Relaxed structures: P4/nmm ThOS(001) on F-43m InP(110)

3 cells of ThOS(001) on 2 of InP(110), with [100] along [1-10]; the film is strained by +4.9% and −1.1% in the plane and −1.7% along its normal. The learned potential PET-MAD placed the film on the substrate, for up to three pairs of terminations. DFT then relaxed up to 6 Å on each side of the interface, with the rest of the substrate held and the rest of the film rigid, and the same atoms of each slab alone.

The interface (22 In, 24 O, 22 P, 24 S and 24 Th atoms), relaxed in r2SCAN+rVV10:
116
Lattice="4.162 0 0 0 11.772 0 0 0 61.44" pbc="T T F"
P 2.079 4.235 6.798
P 2.079 10.121 6.798
In 4.16 5.468 7.458
In 4.16 11.354 7.458
In 2.084 2.93 9.018
In 2.084 8.816 9.018
P 0.002 1.466 9.118
P 0.002 7.352 9.118
P 2.082 4.383 11.152
In 0.002 5.865 11.212
P 2.082 10.269 11.152
In 0.002 11.752 11.212
P 0 1.472 13.258
In 2.081 2.943 13.258
P 0 7.358 13.258
In 2.081 8.829 13.258
In 0 0 15.339
P 2.081 4.415 15.339
In 0 5.886 15.339
P 2.081 10.3 15.339
P 0 1.472 17.42
In 2.081 2.943 17.42
P 0 7.358 17.42
In 2.081 8.829 17.42
In 0 0 19.501
P 2.081 4.415 19.501
In 0 5.886 19.501
P 2.081 10.3 19.501
P 0 1.472 21.582
In 2.081 2.943 21.582
P 0 7.358 21.582
In 2.081 8.829 21.582
P 2.081 4.513 23.622
In 0 11.631 23.566
In 0 5.985 23.714
P 2.081 10.17 23.751
P 4.161 1.509 25.454
In 2.08 2.895 25.565
P 0 7.352 25.927
In 2.081 8.867 26.025
In 4.161 0.12 27.51
In 4.161 5.349 27.507
P 2.08 3.958 27.834
P 2.08 10.557 27.962
S 4.161 1.377 29.83
S 4.161 5.494 30.102
S 4.161 9.073 30.11
Th 2.08 3.34 30.993
Th 2.08 11.106 30.991
Th 2.08 7.293 31.219
O 2.08 1.373 32.268
O 4.161 3.307 32.315
O 2.08 5.25 32.381
O 2.08 9.249 32.438
O 4.161 11.202 32.368
O 4.161 7.239 32.547
Th 4.161 1.359 33.644
Th 4.161 5.262 33.732
Th 4.161 9.245 33.735
S 2.08 3.328 34.765
S 2.08 7.252 34.765
S 2.08 11.176 34.765
S 4.161 1.366 36.621
S 4.161 5.29 36.621
S 4.161 9.214 36.621
Th 2.081 3.326 37.687
Th 2.081 7.25 37.687
Th 2.081 11.174 37.687
O 2.08 1.364 38.997
O 4.162 3.326 39.025
O 2.08 5.288 38.997
O 4.162 7.25 39.025
O 2.08 9.212 38.997
O 4.162 11.174 39.025
Th 0 1.364 40.334
Th 0 5.288 40.334
Th 0 9.212 40.334
S 2.08 3.328 41.401
S 2.08 7.252 41.401
S 2.08 11.176 41.401
S 4.161 1.366 43.257
S 4.161 5.29 43.257
S 4.161 9.214 43.257
Th 2.081 3.326 44.323
Th 2.081 7.25 44.323
Th 2.081 11.174 44.323
O 2.08 1.364 45.633
O 2.08 5.288 45.633
O 2.08 9.212 45.633
O 4.162 3.326 45.661
O 4.162 7.25 45.661
O 4.162 11.174 45.661
Th 0 1.364 46.97
Th 0 5.288 46.97
Th 0 9.212 46.97
S 2.08 3.328 48.037
S 2.08 7.252 48.037
S 2.08 11.176 48.037
S 4.161 1.366 49.893
S 4.161 5.29 49.893
S 4.161 9.214 49.893
Th 2.081 3.328 50.955
Th 2.081 7.252 50.955
Th 2.081 11.176 50.955
O 2.082 1.366 52.25
O 0 3.326 52.284
O 2.082 5.29 52.25
O 0 7.25 52.284
O 2.082 9.214 52.25
O 0 11.174 52.284
Th 4.159 1.364 53.561
Th 4.159 5.288 53.561
Th 4.159 9.212 53.561
S 2.07 3.333 54.669
S 2.07 7.257 54.669
S 2.07 11.181 54.669

The strained slab of P4/nmm ThOS(001) alone (24 O, 24 S and 24 Th atoms), relaxed in r2SCAN+rVV10:
72
Lattice="4.162 0 0 0 11.772 0 0 0 38.4" pbc="T T F"
S 4.157 1.366 6.822
S 4.157 5.29 6.822
S 4.16 9.214 6.822
Th 2.08 3.326 7.941
Th 2.075 7.25 7.941
Th 2.077 11.174 7.941
O 2.078 1.365 9.236
O 2.078 5.289 9.235
O 2.079 9.213 9.235
O 4.16 3.327 9.291
O 4.161 7.251 9.29
O 4.16 11.174 9.291
Th 4.16 1.365 10.575
Th 4.16 5.288 10.575
Th 4.16 9.213 10.575
S 2.079 3.327 11.636
S 2.079 7.251 11.636
S 2.079 11.175 11.636
S 4.16 1.364 13.492
S 4.16 5.288 13.492
S 4.16 9.212 13.492
Th 2.08 3.325 14.558
Th 2.08 7.249 14.558
Th 2.08 11.173 14.558
O 2.079 1.363 15.868
O 4.16 3.325 15.896
O 2.079 5.287 15.868
O 4.16 7.249 15.896
O 2.079 9.211 15.868
O 4.16 11.173 15.896
Th 4.161 1.363 17.205
Th 4.161 5.287 17.205
Th 4.161 9.211 17.205
S 2.079 3.327 18.272
S 2.079 7.251 18.272
S 2.079 11.175 18.272
S 4.16 1.364 20.128
S 4.16 5.288 20.128
S 4.16 9.212 20.128
Th 2.08 3.325 21.194
Th 2.08 7.249 21.194
Th 2.08 11.173 21.194
O 2.079 1.363 22.504
O 4.16 3.325 22.532
O 2.079 5.287 22.504
O 4.16 7.249 22.532
O 2.079 9.211 22.504
O 4.16 11.173 22.532
Th 4.161 1.363 23.841
Th 4.161 5.287 23.841
Th 4.161 9.211 23.841
S 2.079 3.327 24.908
S 2.079 7.251 24.908
S 2.079 11.175 24.908
S 4.16 1.364 26.764
S 4.16 5.288 26.764
S 4.16 9.212 26.764
Th 2.08 3.327 27.826
Th 2.08 7.251 27.826
Th 2.08 11.175 27.826
O 2.081 1.365 29.121
O 2.081 5.288 29.121
O 2.081 9.213 29.121
O 4.161 3.325 29.155
O 4.161 7.249 29.155
O 4.161 11.173 29.155
Th 4.157 1.363 30.431
Th 4.157 5.287 30.431
Th 4.157 9.21 30.431
S 2.068 3.331 31.54
S 2.068 7.255 31.54
S 2.068 11.179 31.54
